Relaxed structures from a DFT study of C in place of N at the 180° domain wall on (21-30) in wurtzite AlN

They can include metastable forms and reference structures, such as a clean host or a free molecule. Learned potentials proposed many of the starting structures, and made any amorphous part.

The defect with the wall at one place (Al108CN107, charge -1), relaxed in r2SCAN+rVV10:
216
Lattice="9.6921 0 0 0 8.5401 0 0 3.0522 28.6031" pbc="T T T"
N 2.54 0.251 0.391
Al 4.471 0.261 0.388
N 7.385 0.251 0.391
Al 9.317 0.262 0.389
N 0.116 2.069 0.747
Al 2.048 2.058 0.741
N 4.962 2.07 0.744
Al 6.894 2.059 0.739
N 7.383 5.748 1.45
Al 4.472 5.751 1.45
N 2.538 5.748 1.45
Al 9.317 5.751 1.451
N 0.129 7.573 1.788
Al 2.029 7.567 1.773
N 4.975 7.573 1.787
Al 6.875 7.568 1.773
N 2.551 2.695 2.491
Al 4.453 2.692 2.481
N 7.396 2.695 2.49
Al 9.299 2.692 2.482
N 0.128 4.519 2.842
Al 2.031 4.524 2.831
N 4.974 4.519 2.841
Al 6.877 4.524 2.831
N 2.549 8.184 3.543
Al 4.453 8.184 3.543
N 7.394 8.184 3.543
Al 9.299 8.184 3.543
N 0.126 1.473 3.896
Al 2.031 1.472 3.894
N 4.972 1.473 3.896
Al 6.877 1.472 3.894
N 2.549 5.131 4.598
Al 4.454 5.13 4.599
N 7.395 5.131 4.598
Al 9.3 5.13 4.599
N 0.126 6.96 4.948
Al 2.032 6.962 4.947
N 4.972 6.96 4.948
Al 6.878 6.962 4.947
N 2.549 2.083 5.654
Al 4.455 2.082 5.655
N 7.395 2.083 5.654
Al 9.301 2.082 5.655
N 0.126 3.912 6.005
Al 2.031 3.913 6.003
N 4.972 3.912 6.005
Al 6.877 3.913 6.003
N 2.549 7.57 6.707
Al 4.455 7.571 6.708
N 7.395 7.57 6.707
Al 9.3 7.571 6.708
N 0.126 0.86 7.059
Al 2.03 0.859 7.058
N 4.972 0.859 7.059
Al 6.876 0.859 7.059
N 2.551 4.524 7.761
Al 4.454 4.519 7.771
N 7.397 4.524 7.762
Al 9.3 4.52 7.771
N 0.128 6.348 8.112
N 4.974 6.348 8.113
Al 2.03 6.351 8.122
Al 6.876 6.351 8.122
N 2.552 1.471 8.814
Al 4.453 1.476 8.828
N 7.398 1.471 8.815
Al 9.298 1.476 8.827
N 0.115 3.295 9.152
Al 2.049 3.293 9.151
N 4.961 3.295 9.153
Al 6.895 3.293 9.152
N 2.539 6.973 9.859
Al 4.471 6.984 9.864
N 7.385 6.973 9.86
Al 9.317 6.984 9.863
N 0.117 8.792 10.208
Al 2.048 8.782 10.211
N 4.963 8.792 10.211
Al 6.894 8.782 10.214
Al 0.215 3.923 10.991
N 2.147 3.912 10.976
Al 5.061 3.923 10.993
N 6.993 3.911 10.977
Al 2.638 5.719 11.342
N 4.571 5.731 11.329
Al 7.484 5.719 11.343
N 9.416 5.732 11.328
Al 0.214 9.413 12.049
N 2.149 9.41 12.031
N 6.994 9.41 12.034
Al 5.06 9.412 12.053
Al 2.656 2.688 12.376
N 4.557 2.693 12.374
Al 7.502 2.689 12.378
N 9.403 2.694 12.371
Al 0.232 6.354 13.084
N 2.135 6.355 13.075
Al 5.079 6.353 13.084
N 6.981 6.354 13.078
Al 2.655 8.184 13.429
N 4.558 8.179 13.425
Al 7.5 8.185 13.435
N 9.402 8.18 13.416
Al 0.231 3.307 14.146
N 2.137 3.304 14.128
Al 5.078 3.305 14.149
N 6.982 3.305 14.131
Al 2.651 5.133 14.5
N 4.558 5.133 14.482
Al 7.502 5.133 14.502
N 9.406 5.135 14.481
Al 0.23 8.791 15.19
N 2.137 8.793 15.173
Al 5.079 8.789 15.202
N 6.98 8.793 15.183
Al 2.652 2.079 15.546
N 4.559 2.08 15.538
N 9.404 2.079 15.527
Al 7.498 2.08 15.551
N 2.132 5.743 16.245
N 6.984 5.741 16.247
Al 0.222 5.748 16.267
Al 5.079 5.742 16.257
Al 2.655 7.576 16.597
N 4.557 7.567 16.587
Al 7.498 7.576 16.618
N 9.402 7.584 16.567
Al 0.228 2.691 17.304
N 2.137 2.688 17.29
Al 5.078 2.692 17.315
N 6.978 2.687 17.299
N 4.558 4.519 17.645
N 9.402 4.5 17.637
Al 2.655 4.512 17.658
Al 7.497 4.519 17.675
N 2.168 8.21 18.323
Al 0.246 8.186 18.361
Al 5.042 8.174 18.38
N 6.942 8.183 18.355
Al 2.654 10.015 18.713
N 4.556 10.024 18.722
Al 7.498 9.996 18.716
N 9.403 10.032 18.7
Al 0.244 5.114 19.424
N 2.167 5.073 19.413
Al 5.042 5.14 19.429
N 6.943 5.113 19.422
Al 2.535 6.956 19.778
N 4.495 6.96 19.779
Al 7.544 6.955 19.777
C 9.482 6.958 19.78
Al 0.221 10.598 20.484
N 2.132 10.601 20.486
Al 5.079 10.62 20.485
N 6.982 10.609 20.483
Al 2.652 3.892 20.833
Al 7.5 3.907 20.821
N 9.404 3.874 20.844
N 4.556 3.902 20.85
Al 5.042 7.564 21.53
Al 0.245 7.569 21.553
N 2.168 7.58 21.597
N 6.942 7.569 21.555
Al 2.656 9.399 21.9
N 4.558 9.411 21.903
Al 7.498 9.384 21.889
N 9.402 9.41 21.93
Al 0.221 4.524 22.587
N 2.131 4.517 22.603
Al 5.079 4.518 22.596
N 6.984 4.517 22.601
Al 7.498 6.355 22.939
Al 2.655 6.346 22.959
N 4.558 6.338 22.968
N 9.402 6.345 22.992
Al 0.227 10.018 23.66
N 2.136 10.017 23.673
Al 5.076 10.011 23.652
N 6.98 10.012 23.667
Al 2.651 3.304 24.002
N 4.558 3.302 24.019
Al 7.503 3.301 23.998
N 9.405 3.306 24.024
Al 0.229 6.959 24.717
N 2.137 6.958 24.734
Al 5.078 6.959 24.707
N 6.98 6.96 24.725
Al 2.654 8.788 25.058
N 4.559 8.789 25.074
Al 7.501 8.788 25.056
N 9.406 8.792 25.082
Al 0.23 3.913 25.771
N 2.134 3.917 25.778
Al 5.077 3.91 25.769
N 6.98 3.915 25.775
Al 2.657 5.741 26.127
N 4.558 5.738 26.132
Al 7.502 5.742 26.121
N 9.403 5.739 26.141
Al 0.233 9.407 26.83
N 2.134 9.402 26.834
Al 5.079 9.406 26.826
N 6.979 9.402 26.832
Al 7.483 11.224 27.149
Al 2.637 11.223 27.151
N 4.571 11.226 27.17
N 9.418 11.227 27.172
Al 0.215 6.376 27.868
N 2.148 6.363 27.881
Al 5.061 6.376 27.864
N 6.992 6.364 27.878
Al 2.638 8.173 28.214
N 4.57 8.184 28.229
Al 7.484 8.173 28.213
N 9.416 8.184 28.232

The defect with the wall at one place (Al108CN107, charge -1), relaxed in r2SCAN+rVV10:
216
Lattice="9.6921 0 0 0 8.5401 0 0 3.0522 28.6031" pbc="T T T"
N 2.541 0.25 0.375
N 7.386 0.25 0.374
Al 4.472 0.261 0.391
Al 9.318 0.261 0.389
N 0.117 2.07 0.726
Al 2.049 2.057 0.741
N 4.963 2.07 0.727
Al 6.895 2.057 0.74
N 2.539 5.748 1.432
N 7.384 5.748 1.429
Al 9.32 5.751 1.447
Al 4.473 5.75 1.451
N 0.131 7.572 1.769
Al 2.031 7.567 1.776
N 4.977 7.572 1.772
Al 6.877 7.567 1.774
N 2.553 2.693 2.475
Al 4.455 2.691 2.482
N 7.399 2.693 2.473
Al 9.301 2.692 2.481
N 0.131 4.518 2.814
Al 2.033 4.523 2.833
N 4.975 4.517 2.823
Al 6.878 4.523 2.827
N 2.551 8.183 3.529
Al 4.455 8.184 3.547
N 7.396 8.183 3.526
Al 9.302 8.186 3.544
N 0.127 1.473 3.879
Al 2.031 1.471 3.899
N 4.976 1.471 3.881
Al 6.883 1.471 3.898
N 2.553 5.131 4.581
Al 4.454 5.128 4.6
N 7.396 5.131 4.571
Al 9.303 5.13 4.588
N 0.129 6.957 4.925
Al 2.035 6.959 4.949
N 4.974 6.958 4.936
Al 6.881 6.957 4.944
N 2.55 2.08 5.645
N 7.401 2.081 5.643
Al 4.454 2.081 5.655
Al 9.311 2.087 5.665
N 0.131 3.922 5.965
Al 2.035 3.915 6.016
N 4.976 3.906 5.985
Al 6.878 3.914 5.994
N 2.555 7.565 6.698
Al 4.455 7.57 6.713
N 7.396 7.566 6.688
Al 9.306 7.57 6.702
N 0.132 0.838 7.035
N 4.975 0.858 7.043
Al 6.878 0.85 7.056
Al 2.035 0.857 7.074
N 7.365 4.548 7.721
N 2.591 4.521 7.753
Al 4.491 4.512 7.778
Al 9.286 4.524 7.76
Al 2.035 6.334 8.114
N 0.13 6.37 8.098
N 4.977 6.363 8.12
Al 6.879 6.354 8.112
N 7.366 1.411 8.811
N 2.59 1.452 8.82
Al 4.491 1.478 8.828
Al 9.288 1.452 8.822
C 0.052 3.296 9.178
Al 1.989 3.294 9.176
N 5.037 3.298 9.178
Al 6.997 3.294 9.176
N 2.551 6.948 9.881
N 7.401 6.94 9.884
Al 9.312 6.936 9.882
Al 4.454 6.959 9.883
N 0.129 8.753 10.242
Al 2.032 8.786 10.22
N 4.977 8.781 10.248
Al 6.881 8.77 10.231
Al 4.491 3.903 10.928
N 2.591 3.907 10.954
N 7.365 3.919 10.995
Al 9.287 3.908 10.951
N 0.131 5.749 11.328
Al 2.035 5.723 11.287
N 4.975 5.75 11.301
Al 6.878 5.738 11.299
N 2.549 9.396 11.999
Al 4.454 9.397 11.994
N 7.402 9.395 12.001
Al 9.312 9.402 11.985
Al 2.035 2.694 12.337
N 0.13 2.684 12.391
N 4.976 2.677 12.367
Al 6.878 2.685 12.358
N 2.553 6.351 13.066
Al 4.457 6.35 13.051
N 7.397 6.356 13.072
Al 9.306 6.356 13.058
N 0.128 8.185 13.423
Al 2.03 8.18 13.397
N 4.975 8.181 13.418
Al 6.882 8.183 13.401
N 2.553 3.299 14.123
Al 4.455 3.298 14.105
N 7.396 3.297 14.133
Al 9.304 3.298 14.116
N 0.127 5.13 14.481
Al 2.032 5.127 14.455
N 4.974 5.128 14.472
Al 6.879 5.127 14.457
N 2.553 8.793 15.174
Al 4.456 8.789 15.168
N 7.399 8.795 15.177
Al 9.303 8.792 15.17
N 0.131 2.077 15.539
Al 2.032 2.08 15.52
N 4.975 2.077 15.53
Al 6.877 2.079 15.525
N 2.554 5.74 16.23
Al 4.454 5.745 16.225
N 7.399 5.74 16.233
Al 9.3 5.746 16.229
Al 2.05 7.562 16.548
Al 6.896 7.562 16.55
N 0.115 7.565 16.57
N 4.962 7.564 16.568
N 2.541 2.702 17.276
Al 4.472 2.714 17.262
N 7.385 2.702 17.28
Al 9.318 2.714 17.267
N 0.117 4.523 17.63
Al 2.05 4.511 17.611
N 4.963 4.522 17.627
Al 6.895 4.511 17.613
Al 0.217 8.192 18.391
N 2.148 8.181 18.392
Al 5.062 8.192 18.39
N 6.994 8.181 18.393
Al 2.64 9.989 18.741
N 4.572 10.001 18.746
Al 7.485 9.989 18.743
N 9.417 10 18.748
Al 0.216 5.141 19.453
N 2.15 5.139 19.451
Al 5.061 5.141 19.452
N 6.995 5.139 19.452
Al 2.658 6.958 19.775
N 4.559 6.963 19.789
Al 7.504 6.958 19.775
N 9.405 6.963 19.79
Al 0.235 10.623 20.483
N 2.137 10.625 20.492
Al 5.08 10.623 20.482
N 6.983 10.625 20.493
Al 2.657 3.914 20.833
N 4.559 3.909 20.843
Al 7.502 3.914 20.833
N 9.406 3.909 20.843
Al 0.234 7.575 21.545
N 2.139 7.574 21.545
Al 5.08 7.575 21.545
N 6.985 7.574 21.545
Al 2.656 9.402 21.895
N 4.562 9.403 21.897
Al 7.502 9.402 21.896
N 9.408 9.403 21.898
Al 0.233 4.521 22.601
N 2.139 4.522 22.6
Al 5.079 4.521 22.6
N 6.985 4.522 22.6
Al 2.655 6.352 22.949
N 4.562 6.351 22.95
Al 7.501 6.352 22.949
N 9.408 6.351 22.95
Al 0.232 10.012 23.656
N 2.139 10.014 23.656
Al 5.078 10.012 23.656
N 6.984 10.014 23.656
Al 2.656 3.304 24.005
N 4.561 3.302 24.006
Al 7.502 3.304 24.005
N 9.408 3.302 24.006
Al 0.233 6.962 24.71
N 2.139 6.961 24.709
Al 5.079 6.962 24.71
N 6.985 6.961 24.709
Al 2.657 8.789 25.06
N 4.562 8.79 25.061
Al 7.503 8.789 25.06
N 9.408 8.79 25.06
Al 0.234 3.91 25.772
N 2.137 3.915 25.763
Al 5.079 3.91 25.772
N 6.982 3.915 25.763
Al 2.657 5.741 26.123
N 4.56 5.739 26.114
Al 7.503 5.741 26.123
N 9.406 5.739 26.114
Al 0.235 9.406 26.828
N 2.136 9.402 26.816
Al 5.081 9.406 26.829
N 6.981 9.401 26.815
Al 2.639 11.223 27.154
N 4.573 11.225 27.155
Al 7.484 11.223 27.152
N 9.418 11.225 27.154
Al 0.217 6.375 27.864
N 2.149 6.363 27.861
Al 5.062 6.375 27.865
N 6.994 6.363 27.86
Al 2.639 8.172 28.215
N 4.571 8.183 28.212
Al 7.485 8.172 28.212
N 9.417 8.183 28.209

The defect with the wall at one place (Al108CN107, charge -1), relaxed in r2SCAN+rVV10:
216
Lattice="9.6921 0 0 0 8.5401 0 0 3.0522 28.6031" pbc="T T T"
N 2.538 0.25 0.382
N 7.383 0.25 0.382
Al 4.47 0.261 0.389
Al 9.315 0.261 0.389
N 0.114 2.07 0.735
Al 2.046 2.058 0.739
N 4.96 2.07 0.735
Al 6.892 2.058 0.739
N 2.536 5.747 1.44
N 7.381 5.747 1.44
Al 4.47 5.75 1.45
Al 9.316 5.75 1.45
N 0.127 7.572 1.778
Al 2.028 7.567 1.773
N 4.973 7.572 1.778
Al 6.873 7.567 1.773
N 2.549 2.694 2.481
Al 4.451 2.692 2.481
N 7.395 2.694 2.481
Al 9.297 2.692 2.48
N 0.126 4.518 2.832
Al 2.029 4.523 2.831
N 4.972 4.518 2.833
Al 6.875 4.523 2.832
N 2.547 8.183 3.533
Al 4.451 8.184 3.543
N 7.393 8.183 3.533
Al 9.297 8.184 3.542
N 0.124 1.472 3.886
Al 2.029 1.471 3.894
N 4.97 1.472 3.887
Al 6.876 1.471 3.894
N 2.547 5.131 4.589
Al 4.452 5.13 4.6
N 7.393 5.131 4.589
Al 9.298 5.13 4.599
N 0.124 6.96 4.937
Al 2.03 6.961 4.946
N 4.97 6.96 4.939
Al 6.876 6.961 4.947
N 2.547 2.082 5.645
N 7.393 2.082 5.646
Al 4.454 2.081 5.656
Al 9.299 2.081 5.655
N 0.124 3.911 5.995
Al 2.029 3.911 6.004
N 4.97 3.911 5.997
Al 6.875 3.912 6.005
N 2.547 7.571 6.696
Al 4.453 7.571 6.708
N 7.393 7.571 6.697
Al 9.298 7.572 6.705
N 0.124 0.859 7.049
Al 2.028 0.858 7.059
N 4.97 0.859 7.052
Al 6.875 0.858 7.061
N 2.549 4.522 7.755
Al 4.452 4.518 7.773
N 7.396 4.523 7.754
Al 9.298 4.519 7.772
N 0.126 6.348 8.095
Al 2.028 6.349 8.117
N 4.973 6.347 8.101
Al 6.874 6.35 8.121
N 2.551 1.471 8.807
Al 4.451 1.477 8.831
N 7.396 1.47 8.81
Al 9.297 1.476 8.829
N 0.11 3.295 9.146
N 4.963 3.294 9.148
Al 2.041 3.292 9.156
Al 6.898 3.293 9.157
N 2.544 6.971 9.841
N 7.376 6.974 9.849
Al 4.475 6.982 9.861
Al 9.309 6.983 9.853
N 0.118 8.787 10.195
Al 2.048 8.774 10.208
N 4.959 8.792 10.207
Al 6.89 8.78 10.216
Al 0.206 3.927 11.004
N 2.142 3.909 10.975
Al 5.066 3.923 10.994
N 6.995 3.909 10.977
Al 2.641 5.719 11.33
N 4.569 5.727 11.317
N 9.417 5.744 11.297
Al 7.485 5.722 11.352
Al 0.213 9.409 12.044
N 2.152 9.402 12.022
N 6.988 9.402 12.035
Al 5.061 9.411 12.057
Al 2.659 2.676 12.369
N 4.556 2.691 12.366
Al 7.501 2.684 12.388
N 9.399 2.67 12.357
N 2.168 6.38 13.042
Al 5.046 6.344 13.093
Al 0.25 6.356 13.075
N 6.942 6.355 13.074
Al 2.656 8.185 13.427
N 4.556 8.191 13.442
Al 7.5 8.167 13.429
N 9.402 8.198 13.419
N 2.17 3.243 14.129
Al 0.248 3.286 14.145
N 6.944 3.284 14.139
Al 5.045 3.312 14.151
Al 2.538 5.124 14.496
N 4.498 5.131 14.497
Al 7.545 5.124 14.497
C 9.482 5.129 14.496
Al 0.222 8.766 15.203
N 2.133 8.77 15.202
Al 5.082 8.789 15.204
N 6.984 8.778 15.2
Al 2.652 2.06 15.549
Al 7.501 2.076 15.538
N 9.405 2.044 15.561
N 4.557 2.071 15.567
Al 5.043 5.734 16.247
Al 0.247 5.739 16.27
N 2.169 5.75 16.314
N 6.943 5.738 16.273
Al 2.656 7.569 16.617
N 4.559 7.58 16.621
Al 7.499 7.554 16.606
N 9.402 7.579 16.646
Al 0.222 2.693 17.303
N 2.132 2.686 17.32
Al 5.079 2.687 17.312
N 6.985 2.686 17.318
Al 2.656 4.516 17.676
N 4.558 4.508 17.686
Al 7.499 4.525 17.656
N 9.403 4.515 17.709
Al 0.228 8.187 18.375
N 2.137 8.186 18.39
Al 5.077 8.181 18.368
N 6.98 8.181 18.384
Al 2.651 10.013 18.721
N 4.558 10.01 18.736
Al 7.502 10.01 18.717
N 9.405 10.015 18.74
Al 0.229 5.128 19.435
Al 5.077 5.128 19.425
N 6.98 5.131 19.442
N 2.137 5.129 19.451
Al 2.652 6.96 19.779
N 4.558 6.959 19.79
Al 7.5 6.96 19.777
N 9.405 6.962 19.798
Al 0.229 10.624 20.484
N 2.136 10.623 20.497
Al 5.077 10.621 20.482
N 6.982 10.622 20.494
Al 2.654 3.911 20.84
N 4.56 3.909 20.85
Al 7.499 3.912 20.834
N 9.404 3.91 20.858
Al 0.23 7.572 21.541
Al 5.076 7.57 21.538
N 2.137 7.573 21.554
N 6.981 7.572 21.552
Al 2.653 9.402 21.891
N 4.559 9.4 21.902
Al 7.5 9.402 21.89
N 9.405 9.402 21.905
Al 0.23 4.521 22.601
N 2.136 4.522 22.611
Al 5.077 4.52 22.597
N 6.982 4.522 22.608
Al 2.653 6.352 22.949
Al 7.499 6.351 22.948
N 4.559 6.351 22.957
N 9.405 6.351 22.96
Al 0.23 10.012 23.655
N 2.136 10.013 23.663
Al 5.076 10.011 23.654
N 6.982 10.012 23.662
Al 2.655 3.302 24.005
N 4.56 3.301 24.014
Al 7.5 3.302 24.003
N 9.405 3.301 24.017
Al 0.231 6.962 24.709
N 2.136 6.961 24.718
Al 5.077 6.962 24.708
N 6.982 6.961 24.717
Al 2.655 8.789 25.059
N 4.56 8.79 25.069
Al 7.501 8.789 25.058
N 9.406 8.79 25.07
Al 0.231 3.91 25.772
N 2.134 3.915 25.772
Al 5.077 3.909 25.771
N 6.98 3.915 25.771
Al 2.655 5.741 26.122
N 4.558 5.739 26.122
Al 7.501 5.741 26.122
N 9.404 5.739 26.123
Al 0.233 9.406 26.829
N 2.133 9.401 26.825
Al 5.079 9.406 26.828
N 6.979 9.401 26.824
Al 2.637 11.223 27.152
N 4.571 11.225 27.163
Al 7.482 11.223 27.152
N 9.417 11.225 27.163
Al 0.214 6.375 27.864
N 2.146 6.363 27.869
Al 5.06 6.375 27.863
N 6.992 6.363 27.869
Al 2.637 8.172 28.213
N 4.569 8.183 28.221
Al 7.483 8.172 28.213
N 9.415 8.183 28.221

The defect with the wall at one place (Al108CN107, charge -1), relaxed in r2SCAN+rVV10:
216
Lattice="9.6921 0 0 0 8.5401 0 0 3.0522 28.6031" pbc="T T T"
N 2.538 0.25 0.382
N 7.383 0.25 0.383
Al 4.47 0.261 0.389
Al 9.315 0.261 0.389
N 0.114 2.07 0.735
Al 2.046 2.058 0.739
N 4.96 2.07 0.735
Al 6.892 2.058 0.739
N 2.536 5.747 1.44
N 7.382 5.747 1.441
Al 4.47 5.75 1.45
Al 9.316 5.75 1.45
N 0.127 7.572 1.778
Al 2.028 7.567 1.773
N 4.973 7.572 1.778
Al 6.874 7.567 1.774
N 2.549 2.694 2.481
Al 4.451 2.692 2.48
N 7.395 2.694 2.481
Al 9.297 2.692 2.48
N 0.126 4.518 2.832
Al 2.029 4.523 2.831
N 4.972 4.518 2.833
Al 6.875 4.523 2.832
N 2.547 8.183 3.532
Al 4.452 8.184 3.543
N 7.392 8.183 3.534
Al 9.297 8.184 3.542
N 0.124 1.472 3.885
Al 2.03 1.471 3.893
N 4.97 1.472 3.886
Al 6.875 1.471 3.894
N 2.547 5.131 4.589
Al 4.452 5.13 4.599
N 7.393 5.131 4.591
Al 9.298 5.13 4.599
N 0.123 6.96 4.938
Al 2.03 6.962 4.945
N 4.97 6.96 4.939
Al 6.877 6.962 4.948
N 2.547 2.082 5.643
N 7.393 2.082 5.646
Al 4.453 2.08 5.654
Al 9.299 2.081 5.653
N 0.124 3.909 5.995
Al 2.03 3.911 6.005
N 4.97 3.909 5.996
Al 6.876 3.911 6.008
N 2.548 7.572 6.695
Al 4.454 7.57 6.71
N 7.392 7.572 6.7
Al 9.299 7.571 6.708
N 0.124 0.862 7.049
Al 2.029 0.861 7.058
N 4.97 0.86 7.051
Al 6.875 0.862 7.063
N 2.547 4.518 7.754
Al 4.453 4.52 7.767
N 7.393 4.519 7.757
Al 9.298 4.52 7.767
N 0.122 6.349 8.096
Al 2.027 6.348 8.108
N 4.972 6.348 8.103
Al 6.876 6.347 8.118
N 2.55 1.474 8.806
Al 4.453 1.469 8.829
N 7.394 1.473 8.812
Al 9.297 1.47 8.828
N 0.122 3.298 9.162
Al 2.023 3.298 9.178
N 4.975 3.297 9.161
Al 6.878 3.302 9.187
N 2.557 6.963 9.845
Al 4.452 6.965 9.88
N 7.393 6.957 9.868
Al 9.296 6.962 9.878
N 0.115 8.78 10.192
Al 2.047 8.777 10.2
N 4.96 8.784 10.204
Al 6.894 8.78 10.213
N 2.538 3.915 10.906
Al 4.467 3.931 10.918
N 7.382 3.927 10.92
Al 9.318 3.941 10.934
N 0.135 5.75 11.233
Al 2.059 5.735 11.253
N 4.945 5.739 11.257
Al 6.876 5.734 11.287
Al 0.213 9.409 12.039
N 2.149 9.393 12.018
N 6.989 9.396 12.033
Al 5.064 9.413 12.053
Al 2.641 2.654 12.39
N 4.569 2.679 12.377
Al 7.484 2.666 12.41
N 9.414 2.659 12.368
N 2.199 6.377 13.049
Al 0.24 6.364 13.101
Al 5.01 6.353 13.12
N 6.938 6.362 13.098
Al 2.659 8.18 13.425
N 4.553 8.199 13.444
Al 7.5 8.159 13.429
N 9.402 8.197 13.418
N 2.166 3.243 14.132
Al 0.247 3.286 14.137
Al 5.047 3.309 14.144
N 6.944 3.286 14.141
Al 2.543 5.123 14.492
N 4.495 5.124 14.503
Al 7.543 5.13 14.488
C 9.478 5.125 14.497
Al 0.222 8.769 15.204
N 2.132 8.771 15.201
Al 5.083 8.793 15.206
N 6.985 8.781 15.2
Al 7.502 2.077 15.541
N 9.405 2.046 15.56
Al 2.653 2.059 15.551
N 4.557 2.073 15.568
Al 0.246 5.739 16.27
N 2.167 5.749 16.311
Al 5.045 5.733 16.251
N 6.944 5.739 16.274
Al 2.655 7.568 16.616
N 4.558 7.58 16.619
Al 7.498 7.554 16.606
N 9.402 7.579 16.645
Al 0.222 2.694 17.303
N 2.132 2.686 17.32
Al 5.079 2.688 17.313
N 6.985 2.687 17.319
Al 2.655 4.517 17.675
N 4.557 4.508 17.687
Al 7.499 4.526 17.656
N 9.403 4.515 17.709
Al 0.228 8.187 18.375
N 2.136 8.186 18.389
Al 5.077 8.181 18.368
N 6.98 8.182 18.384
Al 2.651 10.013 18.721
N 4.558 10.01 18.736
Al 7.502 10.011 18.718
N 9.405 10.015 18.74
Al 0.229 5.128 19.435
Al 5.078 5.128 19.426
N 6.981 5.131 19.442
N 2.136 5.13 19.451
Al 2.652 6.961 19.779
N 4.558 6.96 19.79
Al 7.5 6.961 19.777
N 9.406 6.962 19.798
Al 0.229 10.624 20.484
N 2.136 10.623 20.497
Al 5.077 10.621 20.482
N 6.982 10.622 20.494
Al 2.654 3.912 20.84
Al 7.5 3.912 20.834
N 4.56 3.909 20.85
N 9.404 3.91 20.858
Al 0.23 7.572 21.541
Al 5.076 7.571 21.538
N 2.137 7.573 21.553
N 6.982 7.572 21.551
Al 2.653 9.402 21.891
N 4.559 9.401 21.902
Al 7.5 9.402 21.89
N 9.405 9.402 21.904
Al 0.23 4.521 22.601
N 2.137 4.522 22.611
Al 5.077 4.521 22.597
N 6.982 4.522 22.608
Al 2.654 6.352 22.949
Al 7.499 6.352 22.948
N 4.559 6.351 22.957
N 9.405 6.351 22.96
Al 0.23 10.012 23.655
N 2.137 10.013 23.663
Al 5.076 10.011 23.654
N 6.983 10.013 23.662
Al 2.655 3.302 24.005
N 4.56 3.301 24.014
Al 7.5 3.303 24.003
N 9.405 3.301 24.017
Al 0.231 6.962 24.709
N 2.137 6.961 24.718
Al 5.077 6.962 24.708
N 6.983 6.961 24.717
Al 2.655 8.789 25.059
N 4.56 8.79 25.069
Al 7.501 8.789 25.058
N 9.406 8.79 25.07
Al 0.231 3.91 25.772
N 2.135 3.915 25.771
Al 5.077 3.909 25.771
N 6.98 3.915 25.771
Al 2.656 5.741 26.122
N 4.558 5.739 26.122
Al 7.501 5.741 26.122
N 9.404 5.739 26.122
Al 0.233 9.406 26.829
N 2.133 9.401 26.824
Al 5.079 9.406 26.828
N 6.979 9.401 26.824
Al 2.637 11.223 27.152
N 4.571 11.225 27.163
Al 7.482 11.223 27.152
N 9.417 11.225 27.163
Al 0.214 6.375 27.864
N 2.146 6.363 27.868
Al 5.061 6.375 27.863
N 6.992 6.363 27.868
Al 2.637 8.172 28.213
N 4.569 8.183 28.22
Al 7.483 8.172 28.213
N 9.415 8.183 28.221
